Relaxed point defects in NbSi2 (P6222)

Each is one defect in a periodic cell, named by the atoms that it adds and removes. Nearby atoms may have rearranged, and its site needn't be the most stable one. Unless it was free, the lattice is the bulk crystal's, which may come from another functional.

P in place of one Nb atom (Nb23PSi48), relaxed in r2SCAN:
72
Lattice="4.7955 8.3061 0 4.7955 -8.3061 0 0 0 -13.1587" pbc="T T T"
Nb 7.195 -0.004 -13.157
Si 7.198 2.867 -13.157
Si 4.704 -6.945 -13.132
Si 4.766 -1.344 -13.142
Si 3.537 -4.83 -10.968
Si 6.08 -3.493 -10.964
Si 1.276 -0.709 -10.987
Si 5.967 -0.684 -10.951
Si 3.615 0.573 -10.964
Nb 1.25 2.058 -11.017
Nb 5.989 2.058 -10.962
Si 6.072 4.8 -10.958
Nb 3.633 6.226 -10.96
Nb 3.618 -2.102 -10.932
Si 8.471 0.641 -10.948
Si 3.586 3.507 -10.936
Si 6.062 -4.839 -8.779
Si 3.548 -3.517 -8.76
Nb 6.007 -2.099 -8.763
Si 8.471 -0.674 -8.765
Si 1.144 0.641 -8.789
Si 5.939 0.643 -8.766
Nb 3.604 2.055 -8.776
Nb 8.395 2.057 -8.775
Si 6.054 3.47 -8.766
Si 3.548 4.806 -8.764
Nb 6.002 6.208 -8.76
Si 3.662 -0.69 -8.744
Si 4.804 -7.004 -6.582
Nb 4.802 -4.177 -6.579
Si 2.401 -2.864 -6.578
Si 7.196 -2.864 -6.579
Si 4.8 -1.338 -6.58
Nb 2.401 -0.015 -6.578
Nb 7.196 -0.02 -6.578
Si 4.794 1.302 -6.573
Si 2.401 2.814 -6.578
Si 7.197 2.813 -6.578
Nb 4.796 4.129 -6.577
Si 4.798 6.968 -6.576
Si 3.543 -4.837 -4.39
Si 6.049 -3.5 -4.392
Nb 3.595 -2.098 -4.397
Si 1.139 -0.69 -4.411
Si 5.922 -0.674 -4.391
Si 3.658 0.642 -4.367
Si 8.455 0.642 -4.39
Nb 1.199 2.055 -4.379
Nb 5.997 2.057 -4.381
Si 3.536 3.468 -4.378
Si 6.05 4.789 -4.397
Nb 3.59 6.207 -4.394
Nb 3.61 -6.249 -2.194
Si 6.013 -4.799 -2.22
Si 3.525 -3.506 -2.198
Nb 5.963 -2.08 -2.196
Si 3.526 -0.71 -2.172
Si 8.423 -0.685 -2.206
Si 1.189 0.572 -2.188
Si 5.921 0.641 -2.207
Si 6.061 3.476 -2.188
Si 3.518 4.814 -2.193
Nb 5.979 6.205 -2.225
Nb 3.554 2.06 -2.141
Nb 4.797 -4.142 0.001
Si 2.402 -2.798 0.001
Si 7.197 -2.706 0.001
P 2.41 0.839 0
Si 4.898 1.371 -0.025
Si 2.402 3.134 0.001
Nb 4.802 4.168 0.001
Si 4.832 6.969 -0.014

P in place of one Si atom (Nb24PSi47), relaxed in r2SCAN:
72
Lattice="4.7955 8.3061 0 4.7955 -8.3061 0 0 0 -13.1587" pbc="T T T"
P 4.799 -7.014 -13.157
Si 2.409 -2.827 -13.156
Si 4.799 -1.31 -13.157
Nb 2.377 0.019 -13.156
Si 7.16 2.864 -13.153
Nb 4.799 4.162 -13.157
Si 4.799 6.957 -13.157
Nb 5.98 -6.238 -11.011
Si 3.53 -4.798 -10.959
Si 6.051 -3.493 -10.968
Nb 3.602 -2.072 -10.967
Nb 8.391 -2.071 -10.967
Si 1.151 -0.67 -10.954
Si 5.937 -0.658 -10.97
Si 3.655 0.663 -10.969
Nb 5.998 2.077 -10.963
Si 3.544 3.495 -10.962
Si 6.053 4.816 -10.963
Si 8.433 0.649 -10.932
Nb 3.598 -6.226 -8.771
Si 6.051 -4.819 -8.783
Si 3.543 -3.488 -8.769
Nb 1.2 -2.074 -8.77
Nb 5.996 -2.078 -8.773
Si 3.659 -0.655 -8.774
Si 8.449 -0.664 -8.762
Si 1.148 0.67 -8.778
Si 5.94 0.66 -8.769
Nb 3.6 2.076 -8.774
Si 6.053 3.493 -8.769
Si 3.54 4.813 -8.772
Si 4.799 -6.985 -6.578
Nb 4.799 -4.153 -6.578
Si 2.404 -2.833 -6.576
Si 7.195 -2.834 -6.58
Si 4.799 -1.315 -6.578
Nb 2.401 0.004 -6.582
Nb 7.198 0.004 -6.574
Si 4.799 1.322 -6.578
Si 2.401 2.838 -6.581
Si 7.197 2.838 -6.576
Nb 4.799 4.158 -6.578
Si 4.799 6.991 -6.578
Si 3.547 -4.818 -4.373
Si 6.054 -3.486 -4.388
Nb 3.602 -2.078 -4.383
Si 1.149 -0.663 -4.394
Si 5.941 -0.655 -4.383
Si 3.657 0.66 -4.387
Si 8.45 0.671 -4.377
Nb 1.204 2.081 -4.385
Nb 5.998 2.077 -4.382
Si 3.545 3.495 -4.387
Si 6.058 4.814 -4.385
Nb 3.602 6.233 -4.386
Si 6.068 -4.797 -2.199
Si 3.547 -3.492 -2.188
Nb 1.208 -2.07 -2.189
Nb 5.996 -2.073 -2.189
Si 3.661 -0.657 -2.185
Si 8.448 -0.669 -2.2
Si 1.165 0.649 -2.225
Si 5.943 0.662 -2.188
Nb 3.6 2.077 -2.194
Si 6.053 3.496 -2.196
Si 3.545 4.818 -2.193
Nb 3.619 -6.237 -2.145
Nb 4.799 -4.178 0.001
Si 7.189 -2.828 0.001
Nb 7.219 0.019 -0.001
Si 4.798 1.316 0.001
Si 2.435 2.865 -0.004

As in place of one Nb atom (AsNb23Si48), relaxed in r2SCAN:
72
Lattice="4.7955 8.3061 0 4.7955 -8.3061 0 0 0 -13.1587" pbc="T T T"
Nb 4.797 -4.142 -13.157
Si 2.401 -2.811 -13.157
Si 4.657 -6.896 -13.114
Si 4.791 -1.362 -13.134
Si 3.54 -4.825 -10.962
Si 6.08 -3.491 -10.961
Si 5.966 -0.682 -10.951
Nb 1.238 2.068 -10.996
Nb 5.993 2.061 -10.956
Si 6.07 4.802 -10.955
Nb 3.636 6.228 -10.961
Nb 3.617 -2.1 -10.929
Si 1.263 -0.714 -10.95
Si 3.653 0.588 -10.899
Si 8.467 0.639 -10.944
Si 3.581 3.502 -10.936
Si 6.062 -4.833 -8.775
Si 3.548 -3.515 -8.758
Nb 6.008 -2.093 -8.763
Si 8.469 -0.675 -8.762
Si 1.144 0.646 -8.78
Si 5.941 0.647 -8.762
Nb 3.604 2.063 -8.763
Nb 8.395 2.059 -8.774
Si 6.055 3.472 -8.763
Si 3.548 4.81 -8.764
Nb 6.001 6.206 -8.75
Si 3.66 -0.699 -8.733
Si 4.801 -7.002 -6.585
Nb 4.802 -4.173 -6.579
Si 2.401 -2.865 -6.578
Si 7.197 -2.86 -6.578
Si 4.804 -1.336 -6.579
Nb 2.401 -0.012 -6.578
Nb 7.197 -0.018 -6.578
Si 4.797 1.304 -6.571
Si 2.401 2.823 -6.578
Si 7.197 2.816 -6.578
Nb 4.797 4.133 -6.577
Si 4.794 6.97 -6.577
Si 3.543 -4.834 -4.393
Si 6.05 -3.496 -4.392
Nb 3.597 -2.1 -4.406
Si 1.142 -0.699 -4.423
Si 5.925 -0.675 -4.394
Si 3.658 0.646 -4.376
Si 8.452 0.648 -4.394
Nb 1.198 2.063 -4.394
Nb 5.998 2.059 -4.383
Si 3.536 3.474 -4.381
Si 6.05 4.792 -4.398
Nb 3.59 6.213 -4.393
Si 1.149 0.589 -2.258
Nb 3.605 -6.245 -2.2
Si 6.016 -4.804 -2.22
Si 3.528 -3.504 -2.201
Nb 5.962 -2.078 -2.196
Si 3.54 -0.714 -2.206
Si 8.428 -0.681 -2.205
Si 5.927 0.64 -2.213
Nb 3.564 2.068 -2.16
Si 6.057 3.481 -2.194
Si 3.518 4.815 -2.195
Nb 5.982 6.206 -2.227
Si 7.197 -2.722 0.001
Nb 7.197 -0.006 0.001
As 2.401 0.673 0.001
Si 4.941 1.41 -0.042
Si 7.197 2.88 0.001
Si 2.401 3.119 0.001
Nb 4.801 4.164 0.001
Si 4.808 6.943 -0.022

As in place of one Si atom (AsNb24Si47), relaxed in r2SCAN:
72
Lattice="4.7955 8.3061 0 4.7955 -8.3061 0 0 0 -13.1587" pbc="T T T"
Si 7.186 -2.828 -13.157
Si 2.442 2.869 -13.152
Si 3.529 -4.799 -10.958
Si 6.05 -3.494 -10.964
Nb 3.597 -2.075 -10.967
Nb 8.388 -2.073 -10.963
Si 1.149 -0.668 -10.957
Si 5.928 -0.661 -10.967
Si 3.653 0.66 -10.968
Nb 1.2 2.077 -10.972
Nb 5.997 2.074 -10.963
Si 3.548 3.498 -10.957
Si 6.052 4.813 -10.964
Si 8.406 0.63 -10.901
Nb 3.596 -6.225 -8.767
Si 6.052 -4.812 -8.774
Si 3.54 -3.489 -8.77
Nb 5.993 -2.078 -8.771
Si 3.654 -0.657 -8.773
Si 8.446 -0.671 -8.754
Si 1.144 0.664 -8.773
Si 5.935 0.659 -8.769
Nb 3.597 2.075 -8.773
Si 6.052 3.493 -8.77
Si 3.537 4.812 -8.769
Nb 5.993 6.23 -8.772
Si 4.796 -6.987 -6.579
Nb 4.796 -4.153 -6.579
Si 2.4 -2.835 -6.58
Si 7.191 -2.835 -6.579
Si 4.796 -1.315 -6.579
Nb 2.399 0.002 -6.583
Nb 7.192 0.002 -6.576
Si 4.796 1.321 -6.579
Si 2.399 2.836 -6.582
Si 7.192 2.836 -6.577
Nb 4.796 4.156 -6.579
Si 4.796 6.987 -6.579
Nb 5.995 -6.225 -4.391
Si 3.539 -4.812 -4.384
Si 6.051 -3.489 -4.389
Nb 3.598 -2.078 -4.387
Si 1.145 -0.671 -4.405
Si 5.937 -0.657 -4.385
Si 3.656 0.659 -4.39
Si 8.447 0.664 -4.386
Nb 5.994 2.075 -4.385
Si 3.54 3.493 -4.389
Si 6.054 4.812 -4.389
Nb 3.598 6.23 -4.387
Si 1.185 0.63 -2.257
Si 6.062 -4.799 -2.2
Si 3.541 -3.494 -2.195
Nb 1.203 -2.073 -2.195
Nb 5.994 -2.075 -2.191
Si 3.663 -0.661 -2.192
Si 8.442 -0.668 -2.201
Si 5.938 0.66 -2.191
Nb 3.594 2.074 -2.195
Nb 8.391 2.077 -2.187
Si 6.043 3.498 -2.202
Si 3.539 4.813 -2.195
As 4.796 -6.989 0
Nb 4.796 -4.159 0
Si 2.405 -2.828 -0.001
Si 4.796 -1.315 0
Nb 2.393 0.002 -0.001
Nb 7.198 0.002 0.001
Si 4.796 1.312 0
Si 7.149 2.869 -0.006
Nb 4.796 4.159 0
Si 4.796 6.919 0

In in place of one Nb atom (InNb23Si48), relaxed in r2SCAN:
72
Lattice="4.7955 8.3061 0 4.7955 -8.3061 0 0 0 -13.1587" pbc="T T T"
In 2.401 0 -13.157
Si 2.401 2.972 -13.157
Nb 4.799 4.155 -13.156
Si 4.692 -6.907 -13.115
Si 4.906 -1.396 -13.115
Si 3.539 -4.81 -10.956
Si 6.059 -3.492 -10.956
Nb 3.584 -2.062 -10.966
Nb 1.218 2.065 -10.966
Nb 5.985 2.075 -10.958
Nb 3.613 6.235 -10.958
Si 5.955 -0.661 -10.943
Si 8.438 0.665 -10.943
Si 3.553 3.493 -10.943
Si 6.044 4.817 -10.943
Si 1.142 -0.684 -10.846
Si 3.66 0.688 -10.846
Nb 3.598 -6.229 -8.769
Si 6.057 -4.817 -8.767
Si 3.541 -3.485 -8.767
Nb 6 -2.074 -8.768
Si 8.457 -0.668 -8.756
Si 5.936 0.672 -8.756
Si 6.055 3.484 -8.76
Si 3.543 4.826 -8.76
Si 3.654 -0.679 -8.746
Si 1.149 0.682 -8.746
Nb 3.604 2.094 -8.733
Nb 5.994 6.216 -8.733
Si 4.794 -6.986 -6.585
Nb 4.799 -4.151 -6.585
Si 2.401 -2.854 -6.578
Si 7.197 -2.837 -6.578
Si 4.804 -1.317 -6.585
Nb 2.401 0.002 -6.578
Nb 7.197 0.002 -6.578
Si 4.804 1.32 -6.571
Si 7.197 2.841 -6.578
Si 2.402 2.858 -6.578
Nb 4.799 4.155 -6.571
Si 4.794 6.99 -6.572
Nb 5.994 -6.212 -4.423
Si 3.543 -4.822 -4.396
Si 6.055 -3.48 -4.396
Nb 3.604 -2.09 -4.423
Si 1.149 -0.679 -4.41
Si 5.936 -0.668 -4.4
Si 3.653 0.682 -4.41
Si 8.457 0.672 -4.4
Nb 6 2.078 -4.388
Si 3.541 3.489 -4.389
Si 6.057 4.821 -4.389
Nb 3.598 6.233 -4.388
Si 3.659 -0.683 -2.309
Si 1.143 0.688 -2.31
Nb 3.613 -6.231 -2.198
Si 6.044 -4.813 -2.213
Si 3.554 -3.489 -2.213
Nb 1.219 -2.061 -2.19
Nb 5.985 -2.071 -2.198
Si 8.439 -0.661 -2.214
Si 5.955 0.665 -2.214
Nb 3.584 2.066 -2.19
Si 6.06 3.497 -2.2
Si 3.538 4.814 -2.2
Nb 4.799 -4.151 0
Si 2.401 -2.969 0.001
Si 7.196 -2.815 0.001
Nb 7.196 0.002 0.001
Si 4.906 1.4 -0.041
Si 7.197 2.819 0.001
Si 4.691 6.91 -0.041

In in place of one Si atom (InNb24Si47), relaxed in r2SCAN:
72
Lattice="4.7955 8.3061 0 4.7955 -8.3061 0 0 0 -13.1587" pbc="T T T"
Si 7.198 -2.829 -13.154
Nb 7.142 -0.037 -13.15
Si 2.407 2.848 -13.133
Si 3.558 -4.824 -10.972
Nb 3.593 -2.078 -10.964
Si 1.139 -0.649 -10.98
Si 3.659 0.658 -10.961
Nb 5.997 2.077 -10.963
Si 3.554 3.505 -10.951
Si 6.059 4.807 -10.963
Si 6.057 -3.493 -10.948
Si 5.93 -0.661 -10.949
Si 8.396 0.621 -10.898
Nb 1.252 2.096 -10.862
Nb 3.602 6.224 -10.95
Nb 3.6 -6.225 -8.759
Si 3.541 -3.495 -8.776
Nb 5.998 -2.071 -8.763
Si 3.652 -0.663 -8.769
Si 8.449 -0.67 -8.756
Si 1.139 0.644 -8.752
Si 5.932 0.661 -8.768
Nb 3.591 2.077 -8.768
Si 6.056 3.498 -8.772
Si 3.544 4.813 -8.761
Nb 5.993 6.227 -8.774
Si 6.057 -4.792 -8.744
Si 4.796 -6.988 -6.579
Nb 4.796 -4.147 -6.579
Si 2.398 -2.833 -6.588
Si 7.193 -2.833 -6.571
Si 4.796 -1.316 -6.579
Nb 2.401 0 -6.577
Nb 7.19 0 -6.582
Si 4.796 1.322 -6.579
Si 2.402 2.837 -6.578
Si 7.189 2.837 -6.581
Nb 4.796 4.154 -6.579
Si 4.796 6.981 -6.579
Nb 5.991 -6.225 -4.399
Si 3.534 -4.792 -4.415
Si 6.05 -3.495 -4.383
Nb 3.593 -2.071 -4.396
Si 1.142 -0.67 -4.403
Si 5.939 -0.663 -4.389
Si 8.452 0.644 -4.406
Si 3.659 0.661 -4.391
Nb 6 2.077 -4.391
Si 3.535 3.498 -4.387
Si 6.047 4.813 -4.397
Nb 3.598 6.227 -4.385
Si 1.195 0.621 -2.261
Nb 8.339 2.096 -2.296
Si 6.033 -4.824 -2.187
Si 3.534 -3.493 -2.211
Nb 5.998 -2.078 -2.194
Si 3.661 -0.661 -2.209
Si 8.452 -0.649 -2.179
Si 5.932 0.658 -2.198
Nb 3.594 2.077 -2.196
Si 6.037 3.505 -2.207
Si 3.532 4.807 -2.196
Nb 5.99 6.224 -2.209
In 4.796 -6.933 0
Nb 4.796 -4.069 0
Si 2.393 -2.829 -0.005
Si 4.796 -1.317 0
Nb 2.449 -0.037 -0.008
Si 4.796 1.323 0
Si 7.184 2.848 -0.025
Nb 4.796 4.149 0
Si 4.796 6.908 0

Al in place of one Nb atom (AlNb23Si48), relaxed in r2SCAN:
72
Lattice="4.7955 8.3061 0 4.7955 -8.3061 0 0 0 -13.1587" pbc="T T T"
Al 2.401 0.001 -13.157
Nb 4.799 4.155 -13.151
Si 4.79 -6.985 -13.145
Si 4.807 -1.318 -13.144
Si 3.54 -4.817 -10.966
Si 6.058 -3.485 -10.966
Nb 3.583 -2.068 -10.968
Si 5.949 -0.673 -10.954
Si 8.444 0.676 -10.954
Nb 1.219 2.072 -10.968
Nb 5.984 2.071 -10.969
Si 3.545 3.501 -10.953
Si 6.053 4.808 -10.953
Nb 3.614 6.238 -10.969
Si 1.191 -0.675 -10.94
Si 3.611 0.678 -10.94
Nb 3.598 -6.228 -8.768
Si 6.055 -4.814 -8.773
Si 3.543 -3.489 -8.773
Nb 1.203 -2.08 -8.76
Nb 6 -2.075 -8.768
Si 3.657 -0.662 -8.766
Si 8.459 -0.662 -8.768
Si 1.146 0.666 -8.766
Si 5.935 0.665 -8.768
Nb 3.6 2.084 -8.76
Si 6.053 3.487 -8.768
Si 3.545 4.823 -8.768
Si 4.8 -6.984 -6.582
Nb 4.799 -4.151 -6.582
Si 2.402 -2.843 -6.578
Si 7.197 -2.838 -6.578
Si 4.799 -1.318 -6.582
Nb 2.401 0.002 -6.578
Nb 7.197 0.002 -6.578
Si 4.799 1.322 -6.574
Si 2.401 2.847 -6.578
Si 7.197 2.842 -6.578
Nb 4.799 4.155 -6.574
Si 4.8 6.988 -6.574
Si 3.545 -4.819 -4.388
Si 6.053 -3.483 -4.388
Nb 3.6 -2.08 -4.396
Si 1.146 -0.662 -4.39
Si 5.935 -0.661 -4.388
Si 3.656 0.667 -4.39
Si 8.459 0.665 -4.388
Nb 1.203 2.084 -4.396
Nb 6 2.079 -4.388
Si 3.543 3.493 -4.383
Si 6.055 4.818 -4.383
Nb 3.599 6.231 -4.388
Nb 3.614 -6.234 -2.188
Si 6.053 -4.804 -2.203
Si 3.545 -3.498 -2.203
Nb 1.219 -2.068 -2.188
Nb 5.984 -2.068 -2.188
Si 3.611 -0.674 -2.216
Si 8.444 -0.672 -2.203
Si 1.191 0.678 -2.216
Si 5.949 0.676 -2.202
Nb 3.583 2.072 -2.188
Si 6.058 3.489 -2.19
Si 3.54 4.821 -2.19
Nb 4.799 -4.151 -0.005
Si 2.401 -2.904 0.001
Si 7.196 -2.82 0.001
Nb 7.196 0.002 0.001
Si 4.808 1.322 -0.012
Si 7.197 2.823 0.001
Si 2.401 2.907 0.001
Si 4.79 6.988 -0.012

Al in place of one Si atom (AlNb24Si47), relaxed in r2SCAN:
72
Lattice="4.7955 8.3061 0 4.7955 -8.3061 0 0 0 -13.1587" pbc="T T T"
Si 7.2 -2.837 -13.157
Nb 7.166 -0.018 -13.153
Si 2.366 2.813 -13.15
Si 3.56 -4.833 -10.976
Si 6.055 -3.493 -10.958
Nb 3.594 -2.079 -10.965
Si 5.939 -0.658 -10.956
Si 1.134 -0.642 -10.983
Si 3.656 0.658 -10.962
Si 8.445 0.657 -10.962
Nb 5.995 2.078 -10.965
Si 3.539 3.497 -10.965
Si 6.057 4.808 -10.966
Nb 3.601 6.225 -10.959
Nb 1.222 2.087 -10.909
Nb 3.599 -6.228 -8.766
Si 6.054 -4.803 -8.757
Si 3.54 -3.497 -8.776
Nb 1.199 -2.077 -8.776
Nb 5.997 -2.073 -8.768
Si 3.653 -0.662 -8.771
Si 8.451 -0.657 -8.774
Si 1.14 0.65 -8.762
Si 5.936 0.661 -8.772
Nb 3.594 2.078 -8.77
Si 6.053 3.497 -8.774
Si 3.543 4.812 -8.769
Si 4.796 -6.99 -6.579
Nb 4.796 -4.15 -6.579
Si 2.396 -2.833 -6.584
Si 7.195 -2.833 -6.574
Si 4.796 -1.319 -6.579
Nb 2.399 -0.001 -6.577
Nb 7.192 -0.001 -6.582
Si 4.796 1.319 -6.579
Si 2.399 2.835 -6.578
Si 7.192 2.835 -6.58
Nb 4.796 4.152 -6.579
Si 4.796 6.984 -6.579
Nb 5.992 -6.228 -4.393
Si 3.537 -4.803 -4.401
Si 6.051 -3.497 -4.382
Nb 3.594 -2.073 -4.391
Si 1.14 -0.657 -4.384
Si 5.939 -0.662 -4.388
Si 8.451 0.65 -4.396
Si 3.655 0.661 -4.387
Nb 5.997 2.078 -4.389
Si 3.538 3.497 -4.385
Si 6.048 4.812 -4.389
Nb 3.597 6.229 -4.382
Nb 8.369 2.087 -2.25
Si 6.031 -4.833 -2.183
Si 3.536 -3.493 -2.201
Nb 5.997 -2.079 -2.194
Si 3.652 -0.658 -2.203
Si 8.457 -0.642 -2.176
Si 1.146 0.657 -2.197
Si 5.935 0.658 -2.196
Nb 3.596 2.078 -2.193
Si 6.052 3.497 -2.193
Si 3.534 4.808 -2.193
Nb 5.99 6.225 -2.2
Al 4.796 -6.959 0
Nb 4.796 -4.105 0
Si 2.391 -2.837 -0.002
Si 4.796 -1.318 0
Nb 2.425 -0.018 -0.006
Si 4.796 1.326 0
Si 7.225 2.813 -0.008
Nb 4.796 4.147 0
Si 4.796 6.981 0

Cu in place of one Nb atom (CuNb23Si48), relaxed in r2SCAN:
72
Lattice="4.7955 8.3061 0 4.7955 -8.3061 0 0 0 -13.1587" pbc="T T T"
Nb 7.197 0.003 -13.157
Si 7.197 2.822 -13.157
Nb 4.8 4.155 -13.153
Si 4.788 -6.976 -13.139
Si 4.813 -1.327 -13.14
Si 3.541 -4.817 -10.967
Si 6.057 -3.484 -10.968
Nb 3.599 -2.071 -10.963
Si 1.221 -0.658 -10.953
Si 5.947 -0.664 -10.953
Si 3.582 0.663 -10.954
Si 8.447 0.669 -10.953
Nb 1.204 2.076 -10.964
Nb 5.97 2.072 -10.971
Si 3.546 3.49 -10.958
Si 6.052 4.821 -10.957
Nb 3.629 6.24 -10.971
Nb 3.6 -6.227 -8.77
Si 6.058 -4.816 -8.767
Si 3.539 -3.486 -8.767
Nb 1.202 -2.077 -8.758
Nb 5.998 -2.074 -8.77
Si 3.658 -0.66 -8.767
Si 8.464 -0.663 -8.765
Si 1.144 0.664 -8.768
Si 5.929 0.668 -8.765
Nb 3.599 2.082 -8.758
Si 6.054 3.484 -8.768
Si 3.543 4.827 -8.769
Si 4.801 -6.984 -6.583
Nb 4.799 -4.151 -6.581
Si 2.401 -2.841 -6.578
Si 7.196 -2.835 -6.578
Si 4.796 -1.318 -6.583
Nb 2.401 0.003 -6.578
Nb 7.196 0.002 -6.578
Si 4.796 1.322 -6.573
Si 2.401 2.845 -6.578
Si 7.196 2.839 -6.578
Nb 4.798 4.155 -6.575
Si 4.801 6.988 -6.573
Si 3.544 -4.823 -4.388
Si 6.054 -3.48 -4.388
Nb 3.599 -2.078 -4.398
Si 1.143 -0.661 -4.389
Si 5.929 -0.664 -4.391
Si 3.658 0.664 -4.389
Si 8.463 0.667 -4.391
Nb 1.203 2.081 -4.398
Nb 5.998 2.078 -4.386
Si 3.539 3.49 -4.389
Si 6.058 4.819 -4.39
Nb 3.599 6.231 -4.386
Nb 3.628 -6.235 -2.184
Si 6.053 -4.817 -2.198
Si 3.546 -3.486 -2.199
Nb 1.203 -2.072 -2.192
Nb 5.97 -2.067 -2.185
Si 3.583 -0.658 -2.204
Si 8.446 -0.665 -2.203
Si 1.22 0.663 -2.204
Si 5.947 0.668 -2.203
Nb 3.599 2.076 -2.192
Si 6.057 3.488 -2.189
Si 3.542 4.821 -2.189
Nb 4.799 -4.15 -0.003
Si 2.401 -2.9 0.001
Si 7.197 -2.819 0.001
Cu 2.404 -0.004 0
Si 4.812 1.33 -0.017
Si 2.401 2.902 0.001
Si 4.787 6.98 -0.017

Cu in place of one Si atom (CuNb24Si47), relaxed in r2SCAN:
72
Lattice="4.7955 8.3061 0 4.7955 -8.3061 0 0 0 -13.1587" pbc="T T T"
Si 2.389 -2.841 -13.157
Nb 2.43 -0.018 -13.156
Si 7.294 2.764 -13.147
Si 3.569 -4.837 -10.976
Si 6.056 -3.495 -10.96
Nb 3.597 -2.078 -10.967
Si 5.949 -0.655 -10.961
Si 1.135 -0.645 -10.985
Si 3.657 0.659 -10.963
Si 8.483 0.684 -11.027
Nb 5.99 2.081 -10.964
Si 3.528 3.49 -10.977
Si 6.055 4.809 -10.971
Nb 3.605 6.224 -10.967
Nb 1.228 2.078 -10.9
Nb 3.602 -6.232 -8.772
Si 6.05 -4.805 -8.759
Si 3.539 -3.498 -8.777
Nb 5.999 -2.074 -8.771
Si 3.654 -0.663 -8.773
Si 8.445 -0.646 -8.793
Si 1.14 0.646 -8.76
Si 5.939 0.659 -8.776
Nb 3.588 2.076 -8.77
Si 6.053 3.495 -8.775
Si 3.547 4.811 -8.773
Nb 5.992 6.225 -8.774
Si 4.796 -6.99 -6.579
Nb 4.796 -4.154 -6.579
Si 2.396 -2.833 -6.581
Si 7.195 -2.833 -6.578
Si 4.796 -1.322 -6.579
Nb 2.401 -0.002 -6.575
Nb 7.19 -0.002 -6.583
Si 4.796 1.316 -6.579
Si 2.4 2.833 -6.576
Si 7.191 2.833 -6.582
Nb 4.796 4.153 -6.579
Si 4.796 6.987 -6.579
Nb 5.989 -6.232 -4.387
Si 3.541 -4.805 -4.4
Si 6.052 -3.498 -4.381
Nb 3.592 -2.074 -4.388
Si 5.937 -0.663 -4.386
Si 1.147 -0.646 -4.365
Si 8.451 0.646 -4.398
Si 3.652 0.659 -4.383
Nb 6.003 2.076 -4.389
Si 3.538 3.495 -4.384
Si 6.044 4.811 -4.386
Nb 3.599 6.225 -4.385
Nb 8.363 2.078 -2.259
Si 6.022 -4.837 -2.183
Si 3.535 -3.495 -2.198
Nb 5.994 -2.078 -2.192
Si 3.642 -0.655 -2.198
Si 8.456 -0.645 -2.174
Si 5.934 0.659 -2.196
Nb 3.601 2.081 -2.195
Si 6.063 3.49 -2.181
Si 3.536 4.809 -2.188
Nb 5.986 6.224 -2.192
Si 1.108 0.684 -2.132
Cu 4.796 -6.937 0
Nb 4.796 -4.097 0
Si 7.202 -2.841 -0.002
Si 4.796 -1.305 0
Nb 7.161 -0.018 -0.002
Si 4.796 1.329 0
Si 2.297 2.764 -0.012
Nb 4.796 4.147 0
Si 4.796 7.063 0
